Relaxed point defects in Ba2TiO4 (P21/c)

Each is one defect in a periodic cell, named by the atoms that it adds and removes. Nearby atoms may have rearranged, and its site needn't be the most stable one. Unless it was free, the lattice is the bulk crystal's, which may come from another functional.

O in place of one Ti atom (Ba16O33Ti7, charge -2), loosely relaxed in r2SCAN:
56
Lattice="6.1478 -7.6818 -0.009 6.1478 7.6818 -0.009 0.6909 0 10.5354" pbc="T T T"
O 7.475 -3.728 0.634
O 10.25 -1.379 0.728
Ti 7.806 -5.498 0.791
O 4.236 -1.371 0.769
Ba 1.506 -1.163 0.752
Ba 7.623 -1.132 0.794
O 7.522 3.95 0.752
Ti 7.828 2.184 0.883
O 6.306 -6.377 1.348
O 6.318 1.376 1.526
O 3.11 1.831 1.849
O 9.291 1.806 1.893
Ba 4.925 -3.782 2.022
Ba 4.908 3.882 2.09
O 6.586 -1.805 3.184
Ba 4.617 -0.022 3.23
O 6.404 5.702 3.286
Ba 11.029 0.331 3.461
O 3.218 -2.591 3.74
O 9.414 -2.635 3.817
O 5.551 -4.964 4.151
Ti 1.725 -1.737 4.345
Ba 8.001 -5.082 4.44
Ti 7.952 -1.707 4.394
O 2.091 0.023 4.372
Ba 8.068 2.589 4.412
O 5.379 2.425 4.564
O 8.531 -0.004 4.683
Ba 4.876 -3.35 5.979
O 7.596 -2.513 5.992
O 4.695 -0.118 5.963
Ba 4.862 5.005 5.999
O 7.497 5.253 5.986
O 11.812 -0.123 6.18
Ti 4.994 1.631 6.188
O 9.176 2.657 6.578
O 3.443 2.471 6.708
O 11.396 1.11 6.846
O 6.435 -5.72 7.2
Ba 2.145 -0.06 7.272
Ba 8.409 0.198 7.346
O 6.307 1.933 7.41
Ba 8.037 -3.782 8.382
Ba 7.997 3.869 8.41
O 9.914 -1.818 8.457
O 3.62 -1.699 8.758
O 6.691 -1.239 9.049
O 6.682 6.396 9.124
O 5.462 -3.856 9.634
Ti 5.165 -2.073 9.621
Ti 5.143 5.567 9.647
Ba 11.484 1.22 9.692
O 2.647 1.47 9.684
Ba 5.338 1.217 9.803
O 8.781 1.44 9.765
O 5.459 3.806 9.855

O in place of one Ti atom (Ba16O33Ti7, charge -4), loosely relaxed in r2SCAN:
56
Lattice="6.1478 -7.6818 -0.009 6.1478 7.6818 -0.009 0.6909 0 10.5354" pbc="T T T"
O 7.638 -3.757 0.624
Ti 7.895 -5.54 0.812
O 10.422 -1.459 0.818
O 4.147 -1.338 0.786
Ba 1.467 -1.187 0.777
Ba 7.748 -1.171 0.776
Ti 7.831 2.165 0.813
O 7.476 3.926 0.774
O 6.377 -6.374 1.359
O 6.337 1.3 1.436
O 9.292 1.771 1.813
O 3.131 1.817 1.958
Ba 4.971 -3.82 2.058
Ba 4.871 3.838 2.09
O 6.542 -1.916 3.146
Ba 4.631 -0.051 3.198
O 6.403 5.567 3.34
Ba 10.979 0.268 3.548
O 9.363 -2.602 3.726
O 3.193 -2.53 3.688
O 5.581 -4.979 4.164
Ba 7.942 2.644 4.198
Ti 7.907 -1.7 4.346
Ti 1.703 -1.715 4.362
O 1.986 0.055 4.357
O 8.196 0.082 4.447
Ba 7.997 -5.057 4.525
O 5.3 2.339 4.485
Ba 4.807 -3.239 5.9
O 10.846 -0.484 5.904
O 4.634 -0.162 5.939
O 7.6 -2.514 5.96
Ba 4.907 4.912 6.031
O 7.559 5.352 6.037
Ti 5.001 1.583 6.151
O 9.036 2.765 6.299
O 3.483 2.403 6.759
Ba 8.809 0.311 7.121
Ba 2.174 -0.063 7.317
O 6.336 1.881 7.334
O 5.353 -5.274 7.443
O 6.748 -5.781 7.484
Ba 8.012 3.828 8.313
Ba 8.004 -3.718 8.397
O 3.668 -1.844 8.706
O 9.867 -1.742 8.733
O 6.701 -1.297 9.135
O 6.722 6.345 9.094
Ti 5.17 -2.123 9.694
Ba 5.446 1.149 9.704
Ba 11.542 1.218 9.675
O 8.796 1.5 9.675
Ti 5.201 5.534 9.697
O 2.806 1.316 9.773
O 5.482 3.755 9.804
O 5.55 -3.855 9.946

O in place of one Ti atom (Ba16O33Ti7, charge +1, atomic moments summing to 0.8 μB), loosely relaxed in r2SCAN:
56
Lattice="6.1478 -7.6818 -0.009 6.1478 7.6818 -0.009 0.6909 0 10.5354" pbc="T T T"
O 7.559 -3.748 0.735
O 10.31 -1.374 0.726
O 7.484 3.926 0.686
O 4.157 -1.42 0.751
Ti 7.796 2.157 0.815
Ti 7.777 -5.532 0.886
Ba 1.479 -1.181 0.852
Ba 7.632 -1.175 0.861
O 6.263 1.337 1.403
O 6.229 -6.283 1.518
O 9.185 1.828 1.949
Ba 4.857 -3.838 2.008
O 3.058 1.774 1.957
Ba 4.85 3.829 2.046
Ba 10.742 -0.019 3.115
Ba 4.652 -0.024 3.184
O 6.442 -2.128 3.378
O 6.44 5.664 3.364
O 3.27 -2.557 3.812
O 9.434 -2.534 3.8
Ti 1.765 -1.716 4.416
Ti 7.901 -1.742 4.404
Ba 8.034 2.601 4.355
O 8.226 0.025 4.511
O 5.363 2.445 4.463
O 5.012 -5.361 4.649
Ba 8.008 -5.097 4.551
O 2.115 0.046 4.566
O 4.854 -0.085 6.001
O 10.881 0.347 5.986
O 11.008 1.754 6.02
Ba 4.893 5.034 5.974
Ba 4.973 -2.719 6.067
O 7.654 -2.444 6.071
Ti 5.113 1.696 6.116
O 7.583 5.247 6.059
O 9.781 2.356 6.601
O 3.603 2.529 6.733
O 6.815 -5.485 7.149
O 6.573 2.078 7.141
Ba 8.247 -0.003 7.339
Ba 2.28 -0.023 7.362
O 10.032 -1.716 8.428
Ba 8.049 3.885 8.449
Ba 8.232 -3.758 8.515
O 3.833 -1.876 8.485
O 6.766 -1.312 9.135
O 6.794 6.357 9.104
Ba 11.519 1.241 9.509
Ti 5.216 -2.146 9.642
Ti 5.221 5.587 9.626
Ba 5.323 1.213 9.746
O 8.828 1.45 9.692
O 5.451 3.803 9.745
O 5.551 -3.908 9.805
O 2.618 1.407 9.777

O in place of one Ti atom (Ba16O33Ti7, charge -1, atomic moments summing to 0.9 μB), loosely relaxed in r2SCAN:
56
Lattice="6.1478 -7.6818 -0.009 6.1478 7.6818 -0.009 0.6909 0 10.5354" pbc="T T T"
O 7.512 -3.724 0.65
O 4.219 -1.364 0.749
O 10.258 -1.36 0.697
O 7.515 3.952 0.726
Ti 7.817 -5.495 0.801
Ba 1.516 -1.162 0.768
Ba 7.621 -1.141 0.818
Ti 7.811 2.183 0.863
O 6.315 -6.344 1.402
O 6.306 1.382 1.515
O 3.118 1.819 1.847
O 9.278 1.798 1.872
Ba 4.923 -3.767 2.026
Ba 4.882 3.886 2.084
O 6.561 -1.824 3.223
Ba 4.595 -0.007 3.208
O 6.378 5.688 3.335
Ba 10.997 0.304 3.411
O 3.205 -2.564 3.704
O 9.392 -2.651 3.825
O 5.413 -4.945 4.208
Ba 7.907 -5.096 4.448
Ti 1.722 -1.739 4.358
Ti 7.949 -1.704 4.403
O 2.066 0.023 4.414
Ba 8.114 2.572 4.372
O 5.426 2.424 4.55
O 8.526 0 4.689
Ba 4.871 -3.109 5.93
O 7.566 -2.499 6.004
O 4.73 -0.127 5.954
Ba 4.882 4.968 5.97
O 7.558 5.21 6.003
O 11.723 0.012 6.126
Ti 5.023 1.631 6.164
O 9.346 2.588 6.625
O 3.467 2.462 6.692
O 11.392 1.083 6.981
O 6.373 -5.699 7.152
Ba 2.158 -0.051 7.28
Ba 8.355 0.106 7.374
O 6.369 1.96 7.353
Ba 8.049 -3.802 8.395
O 9.936 -1.843 8.417
Ba 8.021 3.872 8.437
O 3.655 -1.737 8.697
O 6.712 -1.264 9.056
O 6.699 6.384 9.101
Ti 5.176 -2.092 9.617
Ti 5.155 5.561 9.62
O 5.485 -3.869 9.672
O 8.763 1.441 9.748
O 2.625 1.455 9.692
Ba 5.337 1.214 9.778
Ba 11.476 1.212 9.797
O 5.486 3.805 9.834

O in place of one Ti atom (Ba16O33Ti7, charge -3, atomic moments summing to 0.9 μB), loosely relaxed in r2SCAN:
56
Lattice="6.1478 -7.6818 -0.009 6.1478 7.6818 -0.009 0.6909 0 10.5354" pbc="T T T"
O 7.449 -3.704 0.691
O 7.483 3.971 0.725
Ti 7.76 -5.481 0.806
O 10.257 -1.413 0.804
O 4.24 -1.336 0.793
Ba 1.517 -1.139 0.792
Ba 7.614 -1.108 0.803
Ti 7.794 2.204 0.88
O 6.226 -6.349 1.256
O 6.256 1.377 1.446
O 3.052 1.787 1.857
Ba 4.872 -3.778 2.007
O 9.184 1.864 1.982
Ba 4.875 3.836 2.103
O 6.563 -1.852 3.218
Ba 4.589 -0.029 3.239
Ba 10.922 0.267 3.238
O 6.381 5.686 3.306
O 3.153 -2.534 3.675
O 9.405 -2.659 3.809
O 5.386 -4.985 4.133
Ti 1.691 -1.723 4.381
Ti 7.967 -1.699 4.384
O 2.086 0.037 4.419
Ba 8.183 2.636 4.516
Ba 7.843 -5.118 4.611
O 8.499 0.017 4.608
O 5.445 2.394 4.553
O 11.74 -0.31 5.747
O 7.678 -2.42 6.025
O 4.715 -0.143 5.977
Ba 4.852 4.867 5.97
O 7.539 5.163 5.999
Ba 4.976 -3.457 6.139
Ti 5.062 1.596 6.179
O 9.307 2.611 6.741
O 3.572 2.482 6.75
O 11.347 0.258 6.932
O 6.697 -5.334 7.173
Ba 2.013 0.061 7.281
Ba 8.443 0.168 7.343
O 6.39 1.931 7.38
Ba 8.129 -3.729 8.433
Ba 8.036 3.911 8.435
O 9.969 -1.738 8.519
O 3.631 -1.57 8.777
O 6.713 -1.176 9.088
O 6.739 6.405 9.193
Ba 11.518 1.373 9.287
O 5.41 -3.776 9.645
Ti 5.165 -1.994 9.632
Ba 5.298 1.249 9.75
O 2.649 1.526 9.694
Ti 5.181 5.607 9.695
O 8.826 1.457 9.784
O 5.447 3.826 9.835

Ba in place of one O atom (Ba17O31Ti8, charge +2), loosely relaxed in r2SCAN:
56
Lattice="6.1478 -7.6818 -0.009 6.1478 7.6818 -0.009 0.6909 0 10.5354" pbc="T T T"
Ba 7.156 -0.807 0.339
Ba 1.464 -1.318 0.626
O 10.037 -1.104 0.564
O 4.309 -1.254 0.671
O 7.617 3.866 0.666
Ti 7.947 2.13 0.858
Ti 1.58 1.725 0.999
O 6.349 1.36 1.391
O 6.067 -6.422 1.462
Ba 8.797 -3.127 1.624
Ba 4.867 -3.852 2.099
O 9.222 1.886 2.098
O 3.045 2.069 2.116
Ba 5.512 3.62 2.364
O 6.794 -2.025 2.963
Ba 4.649 0.01 3.194
Ba 10.794 -0.016 3.177
O 6.616 5.752 3.155
O 3.409 -2.416 3.791
O 9.499 -2.517 3.95
Ti 1.837 -1.672 4.348
Ti 7.903 -1.683 4.402
O 5.283 -5.248 4.511
O 2.123 0.076 4.593
O 8.18 0.063 4.628
O 5.551 2.409 4.607
Ba 8.277 2.634 4.589
Ba 8.036 -5.077 4.673
O 7.452 -2.522 5.945
O 7.668 5.168 5.946
O 4.794 -0.111 5.969
O 10.94 -0.113 5.981
Ti 11.226 1.651 6.137
Ba 4.983 5.022 6.139
Ba 4.843 -2.649 6.178
Ti 5.123 1.634 6.207
O 3.602 2.448 6.822
O 9.722 2.437 6.825
O 6.566 -5.681 7.137
Ba 2.155 -0.069 7.337
Ba 8.335 -0.04 7.29
O 6.466 1.94 7.404
Ba 7.997 -3.917 8.411
Ba 8.061 3.762 8.436
O 9.809 -1.978 8.475
O 3.6 -1.895 8.634
O 6.54 -1.409 8.776
O 6.613 6.219 8.976
Ti 5.105 -2.152 9.609
Ti 11.201 -2.097 9.638
Ba 11.572 1.215 9.661
Ba 5.156 1.378 9.695
O 2.533 1.305 9.777
O 8.894 1.338 9.764
O 5.509 -3.886 9.876
O 5.211 3.879 10.258

Ba in place of one O atom (Ba17O31Ti8, charge +4), loosely relaxed in r2SCAN:
56
Lattice="6.1478 -7.6818 -0.009 6.1478 7.6818 -0.009 0.6909 0 10.5354" pbc="T T T"
Ba 1.542 -1.371 0.374
Ti 2.513 2.778 0.604
O 7.416 3.833 0.64
O 4.234 -1.361 0.685
O 10.614 -1.158 0.697
O 7.247 -3.842 0.801
Ba 7.524 -1.239 0.772
Ti 7.825 2.089 0.818
O 6.339 1.298 1.505
O 9.383 1.767 1.731
Ba 4.721 -3.685 2.013
O 3.063 2.185 2.227
Ba 5.194 3.951 2.345
Ba 6.9 -6.583 2.478
O 6.565 6.176 3.035
Ba 4.7 0.117 3.232
Ba 10.225 -0.192 3.257
O 6.229 -2.036 3.392
O 3.211 -2.467 3.719
O 9.18 -2.48 3.65
O 5.563 -5.414 4.264
Ti 1.767 -1.563 4.294
Ti 7.682 -1.726 4.394
O 7.948 0.061 4.521
O 2.162 0.208 4.49
Ba 8.05 2.681 4.556
O 5.295 2.622 4.674
Ba 8.471 -4.804 4.863
O 10.868 -0.094 5.94
O 7.602 5.291 5.886
Ba 4.846 -2.603 5.961
O 4.793 -0.012 6.045
Ti 11.342 1.646 5.957
O 7.543 -2.509 6.05
Ti 5.156 1.729 6.279
Ba 5.086 5.124 6.449
O 9.843 2.527 6.519
O 6.565 -5.733 7.129
O 3.704 2.469 7.108
Ba 8.325 -0.073 7.27
Ba 2.247 -0.008 7.303
O 6.654 2.043 7.26
Ba 8.335 3.744 8.331
Ba 7.895 -3.84 8.446
O 3.716 -1.731 8.594
O 9.821 -1.782 8.793
O 6.55 5.771 8.833
O 6.727 -1.388 9.01
Ba 11.291 1.174 9.472
Ti 5.18 -2.149 9.591
Ba 5.592 1.103 9.649
O 5.32 -3.947 9.692
O 8.671 1.341 9.688
Ti 5.069 5.427 9.814
O 2.605 1.333 10.208
O 4.712 3.627 10.368

Ba in place of one O atom (Ba17O31Ti8, charge -2, atomic moments summing to 1.2 μB), loosely relaxed in r2SCAN:
56
Lattice="6.1478 -7.6818 -0.009 6.1478 7.6818 -0.009 0.6909 0 10.5354" pbc="T T T"
Ba 7.704 -0.726 0.232
Ba 1.382 -1.268 0.659
O 10.408 -1.618 0.83
O 4.087 -1.373 0.802
Ti 7.834 2.155 0.776
O 7.62 3.917 0.802
Ti 1.568 1.756 1.042
O 6.226 1.383 1.268
O 6.07 -6.685 1.381
Ba 8.201 -3.158 1.823
O 9.182 1.687 1.884
Ba 4.817 -3.935 2.081
O 3.122 2.044 2.124
Ba 5.202 3.733 2.189
Ba 4.684 -0.043 3.099
Ba 10.705 -0.135 3.159
O 6.537 5.663 3.336
O 6.326 -2.232 3.689
O 3.307 -2.552 3.862
O 9.555 -2.559 4.091
O 5.285 -5.367 4.412
Ti 1.806 -1.695 4.428
Ti 7.916 -1.684 4.489
O 5.465 2.393 4.477
Ba 8.165 2.655 4.504
Ba 8.057 -5.076 4.647
O 2.159 0.059 4.602
O 8.128 0.11 4.604
O 4.826 -0.099 6.007
O 10.902 -0.102 6.016
Ba 5.018 -2.65 6.094
Ti 5.151 1.662 6.122
Ti 11.213 1.666 6.079
O 7.628 5.239 6.063
O 7.684 -2.446 6.172
Ba 4.933 5.013 6.196
O 9.714 2.528 6.672
O 3.679 2.462 6.856
O 6.553 -5.629 7.088
O 6.6 2.053 7.141
Ba 8.342 0.033 7.295
Ba 2.202 0.009 7.356
Ba 8.159 3.886 8.405
Ba 8.046 -3.855 8.512
O 9.881 -1.787 8.569
O 3.685 -1.696 8.687
O 6.544 -1.148 8.902
O 6.609 6.389 8.999
O 5.346 -3.882 9.591
Ba 5.169 1.252 9.63
O 8.888 1.586 9.591
Ti 5.177 -2.089 9.693
Ba 11.627 1.239 9.665
O 5.663 3.738 9.663
Ti 5.161 5.465 9.661
O 2.532 1.336 9.755

Ba in place of one O atom (Ba17O31Ti8, charge -4), loosely relaxed in r2SCAN:
56
Lattice="6.1478 -7.6818 -0.009 6.1478 7.6818 -0.009 0.6909 0 10.5354" pbc="T T T"
O 6.95 -3.561 0.466
Ba 1.681 -0.991 0.521
Ti 7.879 -5.175 0.639
O 7.812 3.985 0.696
O 10.124 -1.654 0.808
O 4.424 -1.504 0.787
Ba 7.473 -1.137 0.754
Ti 7.846 2.195 0.851
O 3.232 1.444 1.36
O 6.283 1.495 1.486
O 9.21 1.733 1.966
Ba 4.838 -3.837 2.102
Ba 4.739 3.722 2.149
Ba 7.04 -6.636 2.791
Ba 4.545 0.013 3.132
Ba 10.469 -0.377 3.181
O 6.384 -1.923 3.269
O 6.362 5.175 3.767
O 3.273 -2.582 3.869
O 9.354 -2.564 4.049
O 5.429 -5.126 4.442
Ti 1.777 -1.634 4.359
Ti 7.754 -1.638 4.409
Ba 7.958 2.73 4.418
O 5.089 2.349 4.506
O 8.054 0.137 4.621
O 2.382 0.121 4.799
Ba 8.29 -4.782 5.057
Ba 4.767 -2.672 6.044
O 10.807 -0.127 5.961
Ti 11.239 1.639 6.002
O 7.413 -2.417 6.051
Ti 5.176 1.659 6.206
Ba 5.159 5.038 6.173
O 7.806 5.369 6.168
O 5.015 -0.115 6.272
O 9.72 2.524 6.566
O 6.74 2.233 6.948
O 6.53 -5.68 7.075
O 3.813 2.476 7.115
Ba 8.357 0.048 7.323
Ba 2.175 0.026 7.373
Ba 7.972 -3.76 8.394
O 9.901 -1.915 8.526
Ba 8.277 3.874 8.457
O 3.71 -1.534 8.769
O 6.71 -1.223 8.994
O 6.537 6.47 9.056
O 5.238 -3.872 9.278
Ti 5.229 -2.097 9.602
O 2.261 1.484 9.628
Ba 11.591 1.237 9.665
Ba 5.179 1.345 9.655
O 8.807 1.409 9.729
O 5.846 3.788 9.702
Ti 5.148 5.458 9.681

Ba in place of one O atom (Ba17O31Ti8, charge +3, atomic moments summing to 0.4 μB), relaxed in r2SCAN:
56
Lattice="6.1478 -7.6818 -0.009 6.1478 7.6818 -0.009 0.6909 0 10.5354" pbc="T T T"
Ba 1.515 -1.292 0.435
Ti 2.587 2.753 0.571
O 7.335 3.86 0.571
O 7.288 -3.893 0.748
O 4.257 -1.378 0.678
O 10.227 -1.346 0.705
Ba 7.475 -1.258 0.762
Ti 7.755 2.128 0.856
O 6.249 1.337 1.48
Ba 4.722 -3.71 2.004
O 9.148 1.931 2.019
O 3.143 2.193 2.206
Ba 5.176 3.981 2.328
Ba 6.951 -6.432 2.555
O 6.585 6.204 3.011
Ba 10.275 -0.15 3.153
Ba 4.727 0.109 3.232
O 6.322 -2.037 3.327
O 3.24 -2.42 3.7
O 9.295 -2.457 3.774
O 5.553 -5.3 4.345
Ti 1.777 -1.543 4.284
Ti 7.736 -1.712 4.397
O 7.972 0.071 4.534
O 2.204 0.204 4.537
Ba 8.08 2.686 4.53
O 5.313 2.622 4.672
Ba 8.501 -4.783 4.892
Ba 4.85 -2.617 5.942
O 10.861 -0.079 5.87
O 7.605 5.298 5.872
O 7.523 -2.503 6.04
O 4.847 -0.025 6.047
Ti 11.318 1.661 5.988
Ti 5.178 1.722 6.275
Ba 5.064 5.143 6.357
O 9.821 2.539 6.558
O 3.718 2.453 7.093
O 6.554 -5.764 7.159
Ba 8.346 -0.073 7.275
Ba 2.254 -0.008 7.313
O 6.662 2.032 7.278
Ba 7.878 -3.882 8.44
Ba 8.312 3.757 8.366
O 9.792 -1.912 8.646
O 3.707 -1.756 8.57
O 6.523 5.9 8.903
O 6.71 -1.452 8.976
Ba 11.354 1.097 9.538
Ti 5.154 -2.185 9.582
Ba 5.598 1.046 9.629
O 5.277 -3.977 9.721
O 8.717 1.301 9.768
Ti 5 5.371 9.757
O 2.807 1.313 10.124
O 4.781 3.557 10.286

Ba in place of one O atom (Ba17O31Ti8, charge +1, atomic moments summing to 0.5 μB), loosely relaxed in r2SCAN:
56
Lattice="6.1478 -7.6818 -0.009 6.1478 7.6818 -0.009 0.6909 0 10.5354" pbc="T T T"
Ba 7.235 -0.74 0.443
Ba 1.47 -1.35 0.59
O 10.062 -1.143 0.567
O 4.287 -1.273 0.69
O 7.558 3.871 0.663
Ti 7.877 2.137 0.846
Ti 1.62 1.631 1.064
O 6.256 1.42 1.401
O 6.047 -6.404 1.458
Ba 8.626 -3.209 1.535
Ba 4.872 -3.852 2.06
O 9.185 1.864 2.053
O 3.031 2.058 2.226
Ba 5.41 3.687 2.359
O 6.698 -2.07 3.072
Ba 4.634 0.012 3.191
Ba 10.778 -0.026 3.151
O 6.611 5.774 3.184
O 3.396 -2.439 3.798
O 9.499 -2.544 3.894
Ti 1.84 -1.667 4.365
Ti 7.926 -1.694 4.387
O 5.324 -5.249 4.496
Ba 8.255 2.641 4.54
O 8.201 0.064 4.587
O 5.536 2.442 4.611
Ba 8.069 -5.063 4.705
O 2.151 0.073 4.651
O 7.53 -2.505 5.972
O 4.848 -0.105 5.971
O 10.957 -0.107 5.967
O 7.664 5.167 5.957
Ba 4.905 -2.643 6.146
Ti 11.244 1.658 6.121
Ba 4.976 5.028 6.121
Ti 5.143 1.647 6.209
O 9.725 2.449 6.764
O 3.621 2.433 6.854
O 6.563 -5.663 7.156
Ba 8.338 -0.038 7.287
Ba 2.166 -0.057 7.36
O 6.5 1.974 7.381
O 9.842 -1.958 8.44
Ba 8.135 3.78 8.413
Ba 8.019 -3.908 8.494
O 3.665 -1.838 8.612
O 6.596 -1.375 8.816
O 6.627 6.18 8.971
Ti 5.154 -2.143 9.617
Ti 11.203 -2.126 9.632
Ba 11.556 1.204 9.687
Ba 5.197 1.333 9.679
O 8.859 1.412 9.715
O 5.401 -3.916 9.8
O 2.581 1.271 9.815
O 5.129 3.836 10.222

Ba in place of one O atom (Ba17O31Ti8, charge -1, atomic moments summing to 1.6 μB), loosely relaxed in r2SCAN:
56
Lattice="6.1478 -7.6818 -0.009 6.1478 7.6818 -0.009 0.6909 0 10.5354" pbc="T T T"
Ba 7.72 -0.663 0.187
Ba 1.39 -1.252 0.682
O 10.356 -1.598 0.815
O 4.074 -1.364 0.782
Ti 7.821 2.179 0.791
O 7.604 3.937 0.84
Ti 1.603 1.775 1.034
O 6.213 1.394 1.256
O 6.08 -6.607 1.379
Ba 8.204 -3.078 1.793
O 9.162 1.686 1.901
Ba 4.779 -3.926 2.09
O 3.068 2.036 2.166
Ba 5.197 3.719 2.181
Ba 4.738 -0.072 3.092
Ba 10.729 -0.121 3.153
O 6.525 5.663 3.328
O 6.375 -2.336 3.74
O 3.304 -2.57 3.853
O 9.514 -2.588 4.046
O 5.291 -5.38 4.41
Ti 1.804 -1.704 4.416
Ti 7.918 -1.729 4.546
O 5.452 2.374 4.456
Ba 8.137 2.636 4.5
Ba 8.042 -5.108 4.618
O 2.161 0.045 4.602
O 8.103 0.067 4.59
O 4.828 -0.111 5.999
O 10.88 -0.103 6.006
Ba 4.994 -2.659 6.092
Ti 5.136 1.652 6.104
Ti 11.214 1.66 6.08
O 7.624 5.231 6.05
O 7.707 -2.412 6.231
Ba 4.935 5.019 6.171
O 9.717 2.524 6.673
O 3.65 2.453 6.818
O 6.554 -5.631 7.09
O 6.576 2.056 7.133
Ba 8.345 0.055 7.279
Ba 2.215 -0.019 7.365
Ba 8.113 3.881 8.398
Ba 8.084 -3.863 8.499
O 9.887 -1.794 8.576
O 3.703 -1.783 8.651
O 6.552 -1.128 8.937
O 6.627 6.391 9.013
Ba 5.181 1.268 9.603
Ba 11.625 1.252 9.641
O 8.902 1.622 9.605
O 5.521 -3.858 9.733
Ti 5.177 -2.083 9.689
O 5.627 3.747 9.68
Ti 5.175 5.484 9.654
O 2.536 1.357 9.754

Ba in place of one O atom (Ba17O31Ti8, charge -3, atomic moments summing to 0.8 μB), loosely relaxed in r2SCAN:
56
Lattice="6.1478 -7.6818 -0.009 6.1478 7.6818 -0.009 0.6909 0 10.5354" pbc="T T T"
Ba 7.831 -0.718 0.184
Ba 1.307 -1.255 0.669
O 3.974 -1.348 0.798
Ti 7.805 2.15 0.761
O 7.589 3.918 0.797
O 10.487 -1.657 0.863
Ti 1.569 1.779 1.036
O 6.194 1.38 1.254
O 6.058 -6.625 1.392
O 9.183 1.685 1.842
Ba 8.166 -3.075 1.899
Ba 4.832 -3.924 2.085
O 3.101 2.052 2.136
Ba 5.172 3.734 2.189
Ba 4.734 -0.071 3.067
Ba 10.682 -0.139 3.159
O 6.543 5.67 3.332
O 6.25 -2.182 3.774
O 3.292 -2.587 3.862
O 9.607 -2.555 4.117
O 5.289 -5.358 4.411
Ti 1.811 -1.699 4.425
Ti 7.917 -1.679 4.475
O 5.456 2.372 4.469
Ba 8.153 2.649 4.504
O 2.171 0.053 4.613
O 8.166 0.128 4.611
Ba 8.083 -5.071 4.659
O 4.83 -0.113 6.028
O 10.934 -0.104 6.006
Ba 5.033 -2.655 6.103
Ti 5.155 1.645 6.119
Ti 11.223 1.664 6.076
O 7.629 5.232 6.06
O 7.694 -2.499 6.161
Ba 4.935 5.004 6.205
O 9.719 2.517 6.671
O 3.69 2.443 6.874
O 6.557 -5.63 7.095
O 6.621 2.046 7.109
Ba 8.353 0.007 7.279
Ba 2.187 -0.004 7.365
Ba 8.157 3.891 8.405
Ba 8.053 -3.847 8.507
O 9.897 -1.836 8.479
O 3.693 -1.713 8.664
O 6.539 -1.114 8.935
O 6.559 6.416 9.007
O 5.385 -3.852 9.642
Ba 5.161 1.252 9.636
O 8.888 1.62 9.566
O 5.71 3.712 9.601
Ti 5.166 -2.061 9.72
Ba 11.622 1.248 9.657
Ti 5.122 5.407 9.664
O 2.515 1.318 9.755

Ti in place of one O atom (Ba16O31Ti9, charge +2, atomic moments summing to 1.5 μB), loosely relaxed in r2SCAN:
56
Lattice="6.1478 -7.6818 -0.009 6.1478 7.6818 -0.009 0.6909 0 10.5354" pbc="T T T"
Ba 7.258 -0.938 0.38
O 7.372 -3.639 0.633
O 7.664 3.931 0.701
O 4.376 -1.31 0.762
Ba 1.579 -1.155 0.785
Ti 7.897 2.151 0.821
Ti 7.678 -5.472 0.868
O 9.838 -1.827 1.013
O 6.217 -6.346 1.434
O 6.318 1.397 1.412
O 9.286 1.799 1.915
Ti 8.747 -3.12 2.006
Ba 4.84 -3.833 2.101
O 2.895 2.526 2.127
Ba 5.419 3.719 2.219
Ba 10.757 -0.033 3.15
Ba 4.693 0.044 3.243
O 6.585 5.765 3.232
O 9.494 -2.65 3.753
O 3.369 -2.475 3.864
Ti 7.867 -1.766 4.335
Ti 1.818 -1.674 4.413
O 8.038 0.011 4.403
O 5.237 -5.292 4.487
O 2.185 0.074 4.548
O 5.438 2.417 4.528
Ba 8.185 2.607 4.53
Ba 7.999 -5.097 4.706
O 10.818 -0.122 5.939
O 7.588 -2.556 5.964
O 4.784 -0.093 6.02
Ti 11.157 1.641 6.118
Ba 4.9 5.013 6.112
O 7.585 5.278 6.054
Ba 4.886 -2.646 6.218
Ti 5.098 1.669 6.167
O 9.662 2.443 6.778
O 3.599 2.466 6.855
O 6.49 -5.704 7.157
Ba 8.273 -0.042 7.235
O 6.529 1.996 7.238
Ba 2.153 -0.019 7.408
Ba 7.986 -3.841 8.4
Ba 8.033 3.839 8.457
O 9.84 -1.84 8.628
O 3.555 -1.765 8.759
O 6.501 -1.407 8.766
O 6.514 6.469 9.41
Ti 5.09 -2.141 9.648
Ba 5.305 1.263 9.587
Ba 11.439 1.253 9.614
O 8.798 1.385 9.706
O 5.412 -3.9 9.785
O 5.536 3.776 9.79
Ti 5.033 5.485 9.805
O 2.698 1.402 9.865

Ti in place of one O atom (Ba16O31Ti9, charge +4, atomic moments summing to 1.4 μB), loosely relaxed in r2SCAN:
56
Lattice="6.1478 -7.6818 -0.009 6.1478 7.6818 -0.009 0.6909 0 10.5354" pbc="T T T"
O 3.749 3.48 0.049
Ba 1.428 -1.235 0.394
O 7.108 -3.811 0.647
O 7.307 3.882 0.586
O 4.243 -1.403 0.746
O 10.503 -1.288 0.666
Ba 7.475 -1.229 0.691
Ti 2.141 2.545 0.687
Ti 7.744 2.146 0.788
O 6.21 1.361 1.39
O 9.152 1.891 1.926
Ba 4.828 -3.814 2.043
O 2.605 1.729 2.316
Ba 5.14 3.934 2.288
Ba 10.327 -0.132 3.021
O 6.743 6.503 3.004
Ti 1.062 0.817 3.131
Ba 4.767 0.045 3.175
O 6.342 -2.07 3.388
O 9.326 -2.469 3.627
O 3.317 -2.484 3.779
O 5.933 -5.869 4.076
Ti 1.899 -1.572 4.341
Ti 7.819 -1.71 4.353
Ba 8.054 2.67 4.449
O 8.065 0.071 4.482
O 2.324 0.213 4.598
O 5.273 2.602 4.593
Ba 8.567 -4.751 4.856
Ti 11.416 1.579 5.883
O 7.614 5.31 5.883
O 7.662 -2.473 6.018
Ba 4.988 -2.541 6.059
O 10.892 -0.094 6.145
O 4.879 -0.004 6.07
Ti 5.218 1.745 6.229
O 9.982 2.634 6.213
Ba 5.105 5.103 6.499
O 6.592 -5.682 7.034
O 3.802 2.486 7.114
O 6.729 2.081 7.178
Ba 8.333 -0.076 7.277
Ba 2.314 0.074 7.314
Ba 8.454 3.743 8.284
Ba 7.885 -3.849 8.424
O 3.692 -1.657 8.636
O 9.756 -1.91 8.785
O 6.449 5.485 8.87
O 6.665 -1.411 8.977
Ba 11.413 1.131 9.54
O 5.178 -3.97 9.624
Ti 5.132 -2.156 9.633
Ba 5.462 1.166 9.56
O 8.783 1.347 9.698
Ti 4.949 5.222 9.842
O 2.524 1.354 9.895
